Relaxed structures from a DFT study of interstitial Fe at the perfect 60° dislocation in Si (Fd-3m)

They can include metastable forms and reference structures, such as a clean host or a free molecule. Learned potentials proposed many of the starting structures, and made any amorphous part.

The defect in the dipole's cell (FeSi576, charge +1, net moment 3 μB), relaxed in r2SCAN:
577
Lattice="18.2425 -18.9558 -1.0481 21.6862 18.9558 0.6063 0 0 15.3992" pbc="T T T"
Si 23.822 -0.405 -0.179
Si 25.96 0.439 -0.187
Si 17.628 -2.762 -0.06
Si 19.82 -16.201 0.006
Si 22.106 -15.402 0.02
Si 22.26 -5.927 0.049
Si 15.478 -3.597 0.006
Si 22.106 -3.562 -0.032
Si 24.314 -2.742 -0.012
Si 15.482 -15.433 0.062
Si 15.637 -13.082 0.13
Si 22.272 -13.034 0.069
Si 17.842 -12.25 0.085
Si 24.547 -12.272 0.111
Si 17.89 -9.891 0.104
Si 24.593 -9.877 0.108
Si 20.101 -9.086 0.081
Si 13.5 -6.831 0.143
Si 20.049 -6.723 0.05
Si 26.843 -6.651 0.123
Si 15.642 -5.95 0.085
Si 29.098 -3.309 0.141
Si 11.3 -3.178 0.141
Si 13.542 -9.149 0.172
Si 26.85 -9.077 0.168
Si 29.096 -5.763 0.186
Si 11.342 -9.878 0.338
Si 31.537 -2.636 0.348
Si 10.893 -0.93 0.33
Si 32.23 -0.328 0.443
Si 9.129 -6.14 0.479
Si 38.791 -0.426 0.509
Si 34.504 0.396 0.513
Si 6.914 -6.779 0.601
Si 9.144 -3.854 0.586
Si 34.949 2.731 0.723
Si 4.989 -2.744 0.753
Si 30.814 3.848 0.883
Si 33.027 6.773 0.875
Si 5.434 -0.409 0.967
Si 7.709 0.311 1.037
Si 1.142 0.412 0.971
Si 30.811 6.133 0.995
Si 8.399 2.62 1.132
Si 28.597 9.871 1.135
Si 29.048 0.912 1.162
Si 28.658 3.167 1.3
Si 10.842 3.289 1.342
Si 10.841 5.742 1.296
Si 26.425 6.826 1.33
Si 13.087 9.058 1.315
Si 26.398 9.144 1.302
Si 24.298 13.075 1.343
Si 17.678 5.912 1.434
Si 24.29 5.941 1.383
Si 13.094 6.633 1.36
Si 19.89 6.713 1.431
Si 19.834 9.075 1.399
Si 15.342 9.861 1.373
Si 22.046 9.878 1.373
Si 22.095 12.238 1.393
Si 15.39 12.256 1.37
Si 17.663 13.02 1.41
Si 24.456 15.425 1.415
Si 15.62 2.724 1.495
Si 22.312 2.746 1.542
Si 17.827 3.546 1.513
Si 24.458 3.593 1.467
Si 17.83 15.388 1.46
Si 20.115 16.187 1.472
Si 13.976 -0.459 1.675
Si 20.541 -0.414 1.73
Si 16.114 0.387 1.664
Si 22.719 0.404 1.738
Si 27.188 -0.303 1.757
Si 18.756 -15.399 1.943
Si 18.757 -3.568 1.881
Si 25.545 -3.5 1.945
Si 14.377 -2.809 1.926
Si 20.942 -2.762 1.87
Si 16.52 -16.239 1.966
Si 18.928 -13.039 1.999
Si 21.167 -12.238 1.995
Si 21.219 -9.871 2.005
Si 16.797 -9.097 2.035
Si 23.457 -9.082 2.023
Si 16.739 -6.744 2.011
Si 23.42 -6.702 1.986
Si 18.923 -5.928 1.967
Si 25.655 -5.886 2.024
Si 12.364 -3.907 2.046
Si 27.788 -2.616 2.001
Si 14.58 -12.26 2.063
Si 14.613 -9.924 2.092
Si 27.974 -9.923 2.111
Si 30.23 -6.623 2.136
Si 12.435 -6.19 2.121
Si 32.518 -5.882 2.243
Si 10.236 -9.164 2.301
Si 32.638 -3.495 2.281
Si 34.985 -2.763 2.345
Si 31.173 0.712 2.265
Si 10.229 -6.863 2.364
Si 35.497 -0.432 2.435
Si 5.865 -5.959 2.548
Si 8.126 -2.949 2.546
Si 37.767 0.38 2.453
Si 5.938 -3.632 2.647
Si 33.96 3.616 2.666
Si 10.847 -0.896 2.775
Si 31.757 2.936 2.752
Si 34.061 5.945 2.767
Si 2.187 -0.396 2.896
Si 4.476 0.406 2.935
Si 8.568 -0.668 2.958
Si 4.951 2.743 2.993
Si 29.717 6.822 2.976
Si 29.695 9.128 3.028
Si 7.298 3.464 3.059
Si 7.419 5.855 3.092
Si 27.537 6.075 3.24
Si 9.708 6.597 3.197
Si 11.962 9.899 3.221
Si 25.296 9.952 3.208
Si 12.149 2.624 3.322
Si 27.665 3.68 3.339
Si 14.286 5.876 3.306
Si 16.52 6.691 3.345
Si 23.202 6.726 3.312
Si 16.481 9.071 3.308
Si 23.133 9.083 3.294
Si 18.719 9.86 3.324
Si 18.771 12.228 3.333
Si 25.342 12.278 3.256
Si 21.011 13.029 3.329
Si 25.545 2.76 3.402
Si 14.396 3.493 3.385
Si 21.164 3.568 3.432
Si 21.01 5.924 3.364
Si 21.188 15.39 3.387
Si 23.43 16.222 3.369
Si 12.691 0.305 3.503
Si 18.985 2.747 3.46
Si 17.222 -0.424 3.632
Si 19.386 0.401 3.624
Si 23.932 -0.392 3.686
Si 26.111 0.463 3.695
Si 22.11 -3.555 3.816
Si 17.636 -2.767 3.796
Si 24.327 -2.743 3.841
Si 19.82 -16.197 3.857
Si 15.466 -15.432 3.898
Si 22.103 -15.395 3.869
Si 22.27 -13.029 3.918
Si 17.84 -12.251 3.933
Si 20.101 -9.085 3.929
Si 20.051 -6.72 3.896
Si 15.641 -5.956 3.941
Si 22.264 -5.923 3.898
Si 15.489 -3.602 3.852
Si 11.223 -2.996 3.855
Si 15.63 -13.077 3.969
Si 24.544 -12.268 3.958
Si 17.889 -9.891 3.953
Si 24.592 -9.875 3.956
Si 26.848 -9.078 4.016
Si 13.513 -6.872 4.048
Si 26.839 -6.653 3.971
Si 29.09 -5.768 4.032
Si 29.083 -3.318 3.982
Si 13.545 -9.182 4.051
Si 11.338 -9.903 4.193
Si 31.503 -2.643 4.188
Si 32.054 -0.305 4.207
Si 9.143 -6.091 4.317
Si 34.4 0.409 4.324
Si 6.927 -6.741 4.444
Si 9.137 -3.793 4.411
Si 38.803 -0.432 4.364
Si 5.014 -2.746 4.62
Si 34.924 2.733 4.557
Si 33.024 6.745 4.729
Si 1.131 0.418 4.815
Si 30.799 3.789 4.754
Si 5.535 -0.421 4.857
Si 30.811 6.084 4.856
Si 7.879 0.29 4.975
Si 8.432 2.626 4.993
Si 28.62 9.906 4.981
Si 26.429 6.978 5.11
Si 26.391 9.273 5.136
Si 10.857 3.297 5.2
Fe 26.503 4.563 5.214
Si 10.847 5.747 5.15
Si 24.32 5.953 5.232
Si 13.098 6.635 5.211
Si 13.088 9.059 5.166
Si 15.343 9.859 5.225
Si 22.045 9.878 5.226
Si 22.095 12.239 5.246
Si 15.392 12.252 5.223
Si 24.303 13.069 5.209
Si 15.61 2.724 5.343
Si 28.729 2.954 5.32
Si 24.412 3.503 5.337
Si 17.672 5.908 5.284
Si 19.885 6.709 5.284
Si 19.833 9.073 5.251
Si 17.664 13.015 5.261
Si 17.833 15.381 5.31
Si 24.471 15.423 5.28
Si 20.115 16.183 5.322
Si 22.246 2.752 5.386
Si 17.824 3.541 5.367
Si 13.844 -0.504 5.497
Si 16.01 0.376 5.499
Si 20.552 -0.411 5.56
Si 22.721 0.41 5.555
Si 18.763 -3.569 5.734
Si 20.947 -2.76 5.72
Si 27.251 -0.342 5.689
Si 16.504 -16.234 5.808
Si 18.748 -15.402 5.792
Si 18.923 -13.042 5.85
Si 21.164 -12.242 5.846
Si 23.415 -6.708 5.837
Si 18.932 -5.928 5.818
Si 12.292 -3.739 5.809
Si 25.54 -3.513 5.8
Si 14.379 -2.812 5.763
Si 14.594 -12.275 5.92
Si 21.216 -9.873 5.856
Si 16.802 -9.094 5.885
Si 23.455 -9.087 5.873
Si 16.748 -6.74 5.861
Si 12.387 -6.064 5.937
Si 25.651 -5.896 5.877
Si 27.791 -2.657 5.865
Si 14.63 -9.949 5.952
Si 27.974 -9.918 5.961
Si 30.229 -6.616 5.985
Si 10.241 -9.147 6.142
Si 32.517 -5.872 6.088
Si 32.638 -3.481 6.121
Si 10.22 -6.843 6.204
Si 34.984 -2.757 6.187
Si 35.458 -0.42 6.245
Si 31.362 0.658 6.222
Si 37.747 0.384 6.283
Si 5.882 -5.953 6.408
Si 8.187 -2.948 6.42
Si 29.082 0.87 6.428
Si 5.982 -3.623 6.512
Si 33.997 3.624 6.526
Si 31.807 2.94 6.622
Si 34.073 5.951 6.626
Si 2.167 -0.392 6.727
Si 4.437 0.418 6.745
Si 4.95 2.748 6.834
Si 29.711 6.844 6.8
Si 8.77 -0.724 6.916
Si 7.298 3.48 6.9
Si 7.418 5.866 6.938
Si 29.701 9.148 6.877
Si 27.499 6.184 7.034
Si 9.708 6.604 7.046
Si 23.138 9.078 7.141
Si 11.963 9.904 7.071
Si 25.31 9.932 7.108
Si 25.357 12.268 7.12
Si 12.151 2.592 7.181
Si 14.392 3.483 7.239
Si 27.599 3.85 7.191
Si 14.282 5.868 7.158
Si 21.015 5.919 7.211
Si 16.516 6.687 7.196
Si 23.209 6.719 7.168
Si 16.478 9.066 7.158
Si 18.715 9.857 7.175
Si 18.768 12.225 7.185
Si 21.007 13.026 7.179
Si 21.18 15.386 7.236
Si 23.416 16.227 7.213
Si 18.986 2.745 7.316
Si 25.545 2.75 7.274
Si 21.166 3.561 7.318
Si 17.22 -0.42 7.447
Si 12.754 0.279 7.426
Si 23.818 -0.407 7.528
Si 19.397 0.399 7.457
Si 25.966 0.41 7.517
Si 17.628 -2.762 7.639
Si 19.82 -16.201 7.706
Si 22.106 -15.402 7.72
Si 20.048 -6.723 7.75
Si 22.26 -5.928 7.749
Si 15.478 -3.597 7.706
Si 22.105 -3.562 7.668
Si 24.315 -2.746 7.69
Si 15.477 -15.433 7.76
Si 15.635 -13.082 7.831
Si 22.272 -13.034 7.769
Si 17.841 -12.25 7.785
Si 24.547 -12.272 7.811
Si 17.889 -9.891 7.804
Si 24.593 -9.877 7.808
Si 20.1 -9.087 7.78
Si 13.501 -6.831 7.843
Si 26.843 -6.652 7.823
Si 15.643 -5.949 7.785
Si 29.099 -3.312 7.845
Si 11.299 -3.178 7.841
Si 13.542 -9.148 7.871
Si 26.85 -9.078 7.867
Si 29.097 -5.765 7.888
Si 11.343 -9.877 8.039
Si 31.536 -2.637 8.048
Si 10.893 -0.93 8.03
Si 32.223 -0.326 8.142
Si 9.128 -6.141 8.179
Si 38.791 -0.426 8.208
Si 34.5 0.397 8.212
Si 6.913 -6.781 8.302
Si 9.144 -3.855 8.286
Si 34.942 2.733 8.421
Si 4.989 -2.744 8.454
Si 30.809 3.852 8.585
Si 33.024 6.774 8.573
Si 5.434 -0.409 8.667
Si 7.709 0.311 8.737
Si 1.142 0.413 8.671
Si 30.807 6.136 8.697
Si 8.399 2.62 8.832
Si 28.598 9.869 8.838
Si 29.042 0.908 8.868
Si 10.842 3.289 9.042
Si 10.841 5.742 8.996
Si 26.43 6.807 9.025
Si 13.087 9.059 9.014
Si 26.402 9.131 9.005
Si 28.674 3.163 9.094
Si 17.677 5.911 9.131
Si 24.29 5.93 9.099
Si 13.094 6.633 9.059
Si 19.889 6.711 9.131
Si 19.834 9.073 9.1
Si 15.342 9.861 9.073
Si 22.045 9.874 9.073
Si 22.095 12.236 9.091
Si 15.389 12.255 9.07
Si 17.663 13.02 9.111
Si 24.296 13.077 9.052
Si 24.455 15.427 9.118
Si 15.619 2.723 9.197
Si 22.305 2.742 9.248
Si 17.826 3.546 9.219
Si 24.452 3.581 9.182
Si 17.829 15.388 9.159
Si 20.115 16.187 9.172
Si 13.976 -0.458 9.374
Si 20.536 -0.417 9.431
Si 16.115 0.387 9.364
Si 22.712 0.401 9.442
Si 27.184 -0.306 9.471
Si 18.754 -15.399 9.642
Si 18.756 -3.57 9.581
Si 25.545 -3.502 9.647
Si 14.377 -2.808 9.626
Si 20.94 -2.764 9.571
Si 16.517 -16.238 9.664
Si 18.927 -13.039 9.699
Si 21.166 -12.238 9.695
Si 21.219 -9.871 9.705
Si 16.796 -9.098 9.734
Si 23.457 -9.082 9.722
Si 16.738 -6.745 9.71
Si 23.42 -6.702 9.686
Si 18.922 -5.93 9.667
Si 25.655 -5.887 9.724
Si 12.365 -3.906 9.745
Si 27.789 -2.618 9.706
Si 14.574 -12.261 9.763
Si 14.612 -9.924 9.792
Si 27.974 -9.924 9.811
Si 30.23 -6.624 9.837
Si 12.437 -6.188 9.82
Si 32.518 -5.882 9.943
Si 10.239 -9.159 10.003
Si 32.638 -3.495 9.98
Si 34.985 -2.763 10.045
Si 31.172 0.713 9.967
Si 10.231 -6.859 10.065
Si 35.496 -0.432 10.133
Si 5.864 -5.961 10.25
Si 8.125 -2.95 10.245
Si 37.766 0.38 10.152
Si 5.938 -3.634 10.346
Si 33.958 3.617 10.367
Si 10.846 -0.897 10.475
Si 31.755 2.939 10.457
Si 34.053 5.946 10.469
Si 2.187 -0.395 10.597
Si 4.476 0.406 10.635
Si 8.568 -0.668 10.657
Si 4.951 2.743 10.692
Si 29.715 6.835 10.673
Si 29.699 9.137 10.735
Si 7.298 3.465 10.759
Si 7.419 5.856 10.792
Si 27.55 6.058 10.939
Si 9.709 6.597 10.897
Si 11.962 9.899 10.921
Si 25.308 9.933 10.922
Si 12.149 2.623 11.023
Si 14.286 5.875 11.005
Si 16.521 6.691 11.044
Si 23.186 6.728 11.02
Si 16.481 9.071 11.008
Si 23.136 9.082 10.992
Si 18.719 9.86 11.025
Si 18.771 12.228 11.033
Si 25.345 12.261 10.955
Si 21.012 13.028 11.027
Si 25.557 2.79 11.12
Si 14.395 3.493 11.086
Si 27.634 3.736 11.094
Si 21.004 5.915 11.062
Si 21.188 15.389 11.086
Si 23.43 16.224 11.071
Si 12.691 0.305 11.202
Si 18.99 2.745 11.163
Si 21.171 3.557 11.15
Si 17.221 -0.425 11.332
Si 19.384 0.399 11.326
Si 23.924 -0.395 11.389
Si 26.09 0.483 11.393
Si 22.109 -3.557 11.517
Si 17.635 -2.768 11.496
Si 24.325 -2.743 11.541
Si 19.819 -16.196 11.556
Si 15.467 -15.432 11.597
Si 22.102 -15.395 11.569
Si 22.27 -13.029 11.618
Si 17.839 -12.252 11.632
Si 20.101 -9.086 11.628
Si 20.05 -6.721 11.596
Si 15.641 -5.957 11.64
Si 22.263 -5.924 11.597
Si 15.489 -3.602 11.551
Si 11.222 -2.998 11.555
Si 15.628 -13.077 11.668
Si 24.544 -12.268 11.657
Si 17.888 -9.891 11.652
Si 24.592 -9.875 11.656
Si 26.848 -9.078 11.716
Si 13.513 -6.871 11.747
Si 26.839 -6.653 11.672
Si 29.09 -5.767 11.733
Si 29.083 -3.317 11.686
Si 13.545 -9.181 11.751
Si 11.339 -9.902 11.894
Si 31.504 -2.642 11.888
Si 32.057 -0.306 11.909
Si 9.137 -6.094 12.017
Si 34.402 0.409 12.023
Si 6.923 -6.752 12.143
Si 9.136 -3.796 12.11
Si 38.803 -0.432 12.063
Si 5.014 -2.747 12.319
Si 34.925 2.733 12.256
Si 33.015 6.745 12.432
Si 1.13 0.419 12.515
Si 30.802 3.788 12.464
Si 5.535 -0.422 12.557
Si 30.801 6.086 12.559
Si 7.879 0.289 12.674
Si 8.432 2.625 12.692
Si 28.599 9.896 12.682
Si 26.419 6.867 12.828
Si 26.393 9.176 12.827
Si 10.857 3.296 12.9
Si 10.848 5.747 12.85
Si 24.296 5.942 12.937
Si 13.099 6.634 12.911
Si 13.089 9.059 12.866
Si 15.344 9.859 12.925
Si 22.046 9.879 12.923
Si 22.097 12.239 12.944
Si 15.392 12.252 12.922
Si 24.307 13.064 12.905
Si 15.612 2.724 13.044
Si 28.722 2.986 13.032
Si 24.444 3.587 13.029
Si 17.672 5.907 12.984
Si 19.883 6.707 12.983
Si 19.835 9.072 12.95
Si 17.665 13.015 12.961
Si 17.833 15.381 13.009
Si 24.472 15.419 12.978
Si 20.115 16.183 13.02
Si 22.299 2.75 13.086
Si 17.827 3.54 13.067
Si 13.844 -0.503 13.197
Si 16.011 0.376 13.199
Si 20.549 -0.417 13.26
Si 22.712 0.407 13.255
Si 18.761 -3.573 13.434
Si 20.944 -2.764 13.42
Si 27.248 -0.322 13.386
Si 16.505 -16.234 13.508
Si 18.748 -15.402 13.491
Si 18.923 -13.042 13.549
Si 21.164 -12.241 13.546
Si 23.416 -6.707 13.537
Si 18.93 -5.931 13.518
Si 12.293 -3.737 13.508
Si 25.541 -3.511 13.499
Si 14.38 -2.811 13.463
Si 14.594 -12.275 13.619
Si 21.216 -9.873 13.555
Si 16.801 -9.095 13.585
Si 23.455 -9.087 13.573
Si 16.746 -6.741 13.561
Si 12.388 -6.062 13.636
Si 25.651 -5.893 13.576
Si 27.789 -2.642 13.562
Si 14.63 -9.949 13.652
Si 27.974 -9.919 13.661
Si 30.229 -6.617 13.685
Si 10.242 -9.142 13.842
Si 32.517 -5.872 13.788
Si 32.639 -3.481 13.821
Si 10.222 -6.839 13.903
Si 34.985 -2.757 13.886
Si 35.46 -0.421 13.944
Si 31.369 0.655 13.925
Si 37.748 0.384 13.982
Si 5.881 -5.955 14.105
Si 8.187 -2.949 14.119
Si 29.091 0.885 14.111
Si 5.983 -3.625 14.21
Si 34.005 3.625 14.229
Si 31.82 2.936 14.322
Si 34.073 5.951 14.326
Si 2.167 -0.393 14.425
Si 4.437 0.417 14.445
Si 4.95 2.748 14.534
Si 29.708 6.854 14.511
Si 8.77 -0.725 14.615
Si 7.298 3.479 14.599
Si 7.418 5.866 14.637
Si 29.703 9.154 14.572
Si 9.708 6.604 14.746
Si 27.559 3.905 14.822
Si 27.502 6.186 14.754
Si 23.14 9.088 14.841
Si 11.963 9.904 14.77
Si 25.322 9.917 14.783
Si 25.361 12.254 14.812
Si 12.152 2.592 14.88
Si 14.392 3.483 14.938
Si 14.283 5.868 14.859
Si 21.011 5.915 14.912
Si 16.518 6.686 14.896
Si 23.192 6.735 14.86
Si 16.479 9.066 14.858
Si 18.716 9.858 14.873
Si 18.769 12.225 14.884
Si 21.008 13.025 14.878
Si 21.181 15.386 14.935
Si 23.416 16.225 14.91
Si 18.996 2.746 15.013
Si 25.559 2.789 14.953
Si 21.18 3.555 15.001
Si 17.221 -0.42 15.147
Si 12.754 0.279 15.125
Si 19.398 0.398 15.156
